Relaxed structures from a DFT study of these cases:
- the reaction Co* + CH3CN(g) → Co(CH3CN)* at a top Co atom (originally bonded to 5 Cl) on CoCl2(10-14)
- the reaction Co(CH3CN)* + 2 Cl* → Co vacancy + CoCl2(CH3CN)(g) at a top Co atom (originally bonded to 5 Cl) on CoCl2(10-14)
- the reaction Co* + 2 Cl* → Co vacancy + CoCl2(g) at a top Co atom (originally bonded to 5 Cl) on CoCl2(10-14)
- the reaction Co* + 2 Cl* + CH3CN(g) → Co vacancy + CoCl2(CH3CN)(g) at a top Co atom (originally bonded to 5 Cl) on CoCl2(10-14)
- the etch reaction CoCl2(s) + CH3CN(g) → CoCl2(CH3CN)(g) of bulk CoCl2 (R-3m)
- a top Co atom (originally bonded to 5 Cl) carrying 1 CH3CN on CoCl2(10-14)

They can include metastable forms and reference structures, such as a clean host or a free molecule. Learned potentials proposed many of the starting structures, and made any amorphous part.

A slab (2 C, 48 Cl, 24 Co, 3 H and 1 N atoms, net moment 72 μB), relaxed in r2SCAN+rVV10 with the first 18 atoms held:
78
Lattice="12.6963 0 0 4.9352 11.6979 0 0 0 27.5" pbc="T T F"
Cl 12.586 0.162 6.004
Cl 2.826 2.115 6
Cl 5.766 4.064 6.002
Cl 8.706 6.013 6.003
Cl 11.646 7.96 6.004
Cl 14.584 9.909 6.005
Cl 7.898 0.851 6.411
Cl 10.836 2.801 6.411
Cl 13.774 4.753 6.413
Cl 4.016 6.702 6.414
Cl 6.955 8.65 6.414
Cl 9.894 10.598 6.411
Co 10.335 0.365 6.519
Co 13.272 2.317 6.518
Co 3.514 4.268 6.518
Co 6.454 6.216 6.52
Co 9.395 8.165 6.52
Co 12.332 10.114 6.519
Co 7.797 1.002 8.826
Co 10.731 2.952 8.823
Co 13.666 4.916 8.823
Co 3.909 6.864 8.839
Co 6.846 8.814 8.823
Co 9.796 10.754 8.823
Cl 10.197 0.567 8.858
Cl 5.416 1.409 8.878
Cl 13.133 2.526 8.852
Cl 8.348 3.354 8.88
Cl 3.374 4.482 8.855
Cl 11.279 5.305 8.874
Cl 6.311 6.431 8.856
Cl 14.227 7.275 8.9
Cl 9.255 8.375 8.852
Cl 4.454 9.215 8.901
Cl 12.201 10.32 8.858
Cl 7.414 11.163 8.873
Cl 0.038 0.005 11.298
Cl 7.735 1.097 11.274
Co 5.36 1.501 11.323
Cl 2.966 1.951 11.309
Cl 10.664 3.04 11.27
Co 8.286 3.44 11.325
Cl 5.883 3.889 11.319
Cl 13.597 4.985 11.257
Co 11.214 5.388 11.318
Cl 8.801 5.822 11.31
Cl 3.849 6.953 11.288
Co 14.145 7.354 11.341
Cl 11.731 7.764 11.297
Cl 6.809 8.905 11.258
Co 4.414 9.318 11.343
Cl 9.74 10.851 11.269
Co 7.364 11.257 11.318
Cl 14.718 9.709 11.526
Co 12.59 0.194 13.635
Co 2.825 2.131 13.647
Co 8.689 6.022 13.647
Co 11.613 7.97 13.634
Cl 5.267 1.65 13.747
Co 5.764 4.065 13.657
Cl 11.088 5.512 13.739
Cl 13.984 7.348 13.735
Cl 4.48 9.466 13.738
Cl 7.299 11.42 13.739
Cl 8.183 3.587 13.75
Co 14.639 9.826 13.984
Cl 10.367 0.385 14.173
Cl 13.283 2.344 14.182
Cl 3.521 4.281 14.229
Cl 6.435 6.218 14.225
Cl 9.362 8.167 14.181
Cl 12.303 10.092 14.174
N 15.05 9.203 15.923
C 15.61 8.341 16.442
H 4.643 7.218 16.561
H 3.132 6.3 16.703
C 3.637 7.225 16.987
H 3.698 7.295 18.073

A slab (2 C, 48 Cl, 24 Co, 3 H and 1 N atoms, net moment 72 μB), relaxed in r2SCAN+rVV10 with the first 18 atoms held:
78
Lattice="12.6963 0 0 4.9352 11.6979 0 0 0 27.5" pbc="T T F"
Cl 12.586 0.162 6.004
Cl 2.826 2.115 6
Cl 5.766 4.064 6.002
Cl 8.706 6.013 6.003
Cl 11.646 7.96 6.004
Cl 14.584 9.909 6.005
Cl 7.898 0.851 6.411
Cl 10.836 2.801 6.411
Cl 13.774 4.753 6.413
Cl 4.016 6.702 6.414
Cl 6.955 8.65 6.414
Cl 9.894 10.598 6.411
Co 10.335 0.365 6.519
Co 13.272 2.317 6.518
Co 3.514 4.268 6.518
Co 6.454 6.216 6.52
Co 9.395 8.165 6.52
Co 12.332 10.114 6.519
Co 7.797 1.002 8.826
Co 10.731 2.952 8.823
Co 13.666 4.916 8.823
Co 3.909 6.863 8.839
Co 6.846 8.814 8.823
Co 9.796 10.754 8.823
Cl 10.198 0.567 8.858
Cl 5.416 1.409 8.878
Cl 13.134 2.526 8.851
Cl 8.348 3.354 8.88
Cl 3.374 4.482 8.855
Cl 11.279 5.305 8.874
Cl 6.311 6.431 8.856
Cl 14.227 7.275 8.9
Cl 9.255 8.375 8.852
Cl 4.454 9.214 8.901
Cl 12.202 10.319 8.858
Cl 7.415 11.163 8.873
Cl 0.038 0.005 11.297
Cl 7.735 1.096 11.274
Co 5.361 1.501 11.322
Cl 2.966 1.951 11.309
Cl 10.665 3.04 11.269
Co 8.286 3.439 11.324
Cl 5.883 3.888 11.319
Cl 13.597 4.985 11.256
Co 11.214 5.388 11.318
Cl 8.801 5.821 11.309
Cl 3.85 6.952 11.287
Co 14.145 7.353 11.341
Cl 11.731 7.764 11.298
Cl 6.81 8.905 11.257
Co 4.415 9.318 11.342
Cl 9.741 10.85 11.269
Co 7.364 11.257 11.318
Cl 14.719 9.708 11.526
Co 12.591 0.194 13.633
Co 2.825 2.131 13.646
Co 8.69 6.022 13.647
Co 11.614 7.968 13.635
Cl 5.267 1.649 13.747
Cl 8.184 3.585 13.749
Co 5.765 4.064 13.657
Cl 11.088 5.511 13.738
Cl 13.984 7.344 13.734
Cl 4.485 9.465 13.735
Cl 7.299 11.421 13.739
Co 14.64 9.824 13.985
Cl 10.368 0.382 14.175
Cl 13.282 2.346 14.18
Cl 3.522 4.28 14.23
Cl 6.437 6.217 14.227
Cl 9.362 8.167 14.181
Cl 12.304 10.089 14.176
N 15.056 9.198 15.92
C 15.629 8.348 16.445
H 4.692 7.276 16.603
H 3.205 6.312 16.693
C 3.674 7.249 17
H 3.702 7.308 18.088

A molecule (2 C, 2 Cl, 1 Co, 3 H and 1 N atoms, net moment 3 μB), relaxed in r2SCAN+rVV10:
9
pbc="F F F"
Co -1.028 -2.195 -0.734
Cl -2.754 -1.53 -1.788
Cl -0.108 -4.029 -0.233
N -0.155 -0.561 -0.123
C 0.287 0.451 0.196
C 0.835 1.721 0.594
H 0.175 2.524 0.264
H 1.818 1.858 0.144
H 0.93 1.76 1.679

A molecule (2 C, 2 Cl, 1 Co, 3 H and 1 N atoms, net moment 3 μB), relaxed in r2SCAN+rVV10:
9
pbc="F F F"
Co -1.535 -1.023 1.741
Cl -0.647 -1.942 3.423
Cl -3.485 -0.655 0.974
N -0.306 -0.253 0.433
C 0.378 0.215 -0.364
C 1.234 0.802 -1.36
H 0.73 1.647 -1.828
H 1.475 0.062 -2.124
H 2.157 1.148 -0.895
